Relaxed surfaces of Sc3TcC4 (Immm)

Miller indices refer to the conventional cell with roughly a = 3.3 Å, b = 4.5 Å, c = 12.4 Å. A slab's termination, or an adsorbate's site, needn't be the most stable one. Unless it was free, the lattice is the bulk crystal's, which may come from another functional.

A (001) slab (12 C, 9 Sc and 3 Tc atoms), relaxed in r2SCAN:
24
Lattice="3.324 0 0 0 4.4841 0 0 0 32.1328" pbc="T T F"
Sc 1.662 0 7.592
C 0 1.555 8.198
C 0 2.929 8.198
Tc 0 0 9.817
Sc 1.662 2.242 9.856
C 0 1.531 11.441
C 0 2.954 11.441
Sc 1.662 0 12.202
Sc 0 2.242 13.695
C 1.662 0.71 14.456
C 1.662 3.774 14.456
Sc 0 0 16.066
Tc 1.662 2.242 16.066
C 1.662 0.71 17.677
C 1.662 3.774 17.677
Sc 0 2.242 18.438
Sc 1.662 0 19.931
C 0 1.531 20.692
C 0 2.954 20.692
Tc 0 0 22.316
Sc 1.662 2.242 22.277
C 0 1.555 23.935
C 0 2.929 23.935
Sc 1.662 0 24.541

A (112) slab (20 C, 15 Sc and 5 Tc atoms), relaxed in r2SCAN:
40
Lattice="5.5818 0 0 -0.8114 6.7917 0 0 0 26.6838" pbc="T T F"
C 4.068 1.205 7.835
C 5.211 0.557 8.017
Sc 1.885 1.68 8.113
Sc 2.724 5.782 8.429
Tc 0.019 5.803 8.528
C 1.173 4.019 8.649
Sc 4.563 3.179 8.822
C 2.37 3.597 9.287
C 2.053 0.126 9.874
Sc 5.375 0.625 10.605
C 2.356 6.531 10.673
Sc 0.816 4.705 10.931
Tc 3.613 4.717 10.885
C 4.856 2.861 11.07
Sc 2.613 2.016 11.177
C 0.405 2.525 11.879
C 4.814 5.823 12.361
Sc 2.605 6.35 13.05
C 0.374 5.487 13.153
Tc 1.623 3.642 13.342
Sc 4.414 3.642 13.342
C 2.871 1.797 13.531
Sc 0.641 0.934 13.634
C 4.013 1.461 14.322
C 2.841 4.759 14.805
Sc 0.632 5.268 15.507
C 3.971 4.423 15.614
Sc 2.43 2.579 15.752
Tc 5.215 2.567 15.799
C 0.89 0.753 16.011
Sc 3.452 6.659 16.079
C 2.004 0.366 16.81
C 0.875 3.687 17.397
Sc 4.264 4.104 17.862
C 2.072 3.264 18.035
Tc 3.227 1.481 18.156
Sc 0.522 1.501 18.255
Sc 1.36 5.604 18.571
C 3.616 6.727 18.667
C 4.76 6.079 18.848

A (100) slab (28 C, 21 Sc and 7 Tc atoms), relaxed in r2SCAN:
56
Lattice="4.4841 0 0 0 12.4894 0 0 0 24.8721" pbc="T T F"
Sc 2.242 2.524 7.519
C 1.571 4.746 7.543
C 2.913 4.746 7.543
C 1.571 7.743 7.543
C 2.913 7.743 7.543
Sc 2.242 9.966 7.519
Sc 0 0 7.56
Tc 0 6.245 7.606
Tc 2.242 0 9.031
C 0.724 1.637 9.009
C 3.76 1.637 9.009
C 0.724 10.852 9.009
C 3.76 10.852 9.009
Sc 0 3.911 9.108
Sc 0 8.578 9.108
Sc 2.242 6.245 9.238
Sc 0 0 10.763
Sc 2.242 2.361 10.782
C 1.531 4.603 10.807
C 2.953 4.603 10.807
Tc 0 6.245 10.792
C 1.531 7.887 10.807
C 2.953 7.887 10.807
Sc 2.242 10.128 10.782
Tc 2.242 0 12.436
C 0.714 1.597 12.436
C 3.77 1.597 12.436
Sc 0 3.851 12.436
Sc 2.242 6.245 12.436
Sc 0 8.638 12.436
C 0.714 10.892 12.436
C 3.77 10.892 12.436
Sc 0 0 14.109
Sc 2.242 2.361 14.09
C 1.531 4.603 14.065
C 2.953 4.603 14.065
Tc 0 6.245 14.081
C 1.531 7.887 14.065
C 2.953 7.887 14.065
Sc 2.242 10.128 14.09
Sc 2.242 6.245 15.634
Tc 2.242 0 15.841
Sc 0 3.911 15.764
Sc 0 8.578 15.764
C 0.724 1.637 15.863
C 3.76 1.637 15.863
C 0.724 10.852 15.863
C 3.76 10.852 15.863
Sc 0 0 17.313
C 1.571 4.746 17.329
C 2.913 4.746 17.329
Tc 0 6.245 17.266
C 1.571 7.743 17.329
C 2.913 7.743 17.329
Sc 2.242 2.524 17.353
Sc 2.242 9.966 17.353

A (101) slab (32 C, 24 Sc and 8 Tc atoms), relaxed in r2SCAN:
64
Lattice="6.84 0 0 2.9396 8.4727 0 0 0 27.7488" pbc="T T F"
Sc 6.656 0.048 7.608
Sc 4.274 5.644 8.138
Sc 2.917 1.383 8.217
C 6.518 4.162 8.628
C 4.674 0 8.7
C 5.142 1.332 8.717
C 6.505 5.482 8.745
Tc 7.081 2.323 9.018
Tc 8.658 6.489 9.015
C 2.755 4.502 9.32
C 1.28 0.312 9.384
C 2.302 3.182 9.427
C 3.748 7.427 9.393
Sc 6.077 7.349 9.994
Sc 4.624 3.148 10.072
Sc 6.013 0.278 10.705
Sc 7.542 4.517 10.708
Sc 2.08 1.645 11.282
Sc 3.549 5.897 11.281
C 3.904 0.255 11.843
C 4.373 1.604 11.838
C 5.389 4.5 11.862
C 5.848 5.838 11.858
Tc 6.36 2.54 12.277
Tc 7.822 6.776 12.284
C 0.495 0.581 12.68
C 1.509 3.471 12.687
C 1.973 4.822 12.686
C 2.968 7.707 12.678
Sc 3.796 3.43 13.263
Sc 5.261 7.667 13.254
Sc 5.215 0.564 13.868
Sc 6.704 4.793 13.881
Sc 1.283 1.927 14.486
Sc 2.758 6.163 14.495
C 3.106 0.535 15.063
C 3.57 1.887 15.062
C 4.584 4.777 15.069
C 5.05 6.123 15.071
Tc 5.559 2.817 15.472
Tc 7.036 7.054 15.464
C 6.53 0.857 15.887
C 7.546 3.753 15.911
C 8.015 5.103 15.906
C 9.011 7.992 15.891
Sc 2.999 3.712 16.466
Sc 4.469 7.933 16.468
Sc 4.377 0.84 17.04
Sc 5.906 5.079 17.044
Sc 7.295 2.209 17.677
Sc 8.782 6.481 17.755
C 2.777 2.175 18.322
C 2.324 0.855 18.429
C 3.799 5.045 18.364
C 4.271 6.403 18.355
Tc 4.838 3.035 18.731
Tc 6.201 7.341 18.734
C 6.777 4.025 19.032
C 7.245 5.357 19.049
C 8.353 8.348 19.004
C 5.401 1.196 19.121
Sc 2.162 3.975 19.532
Sc 3.745 8.186 19.611
Sc 5.263 5.309 20.141
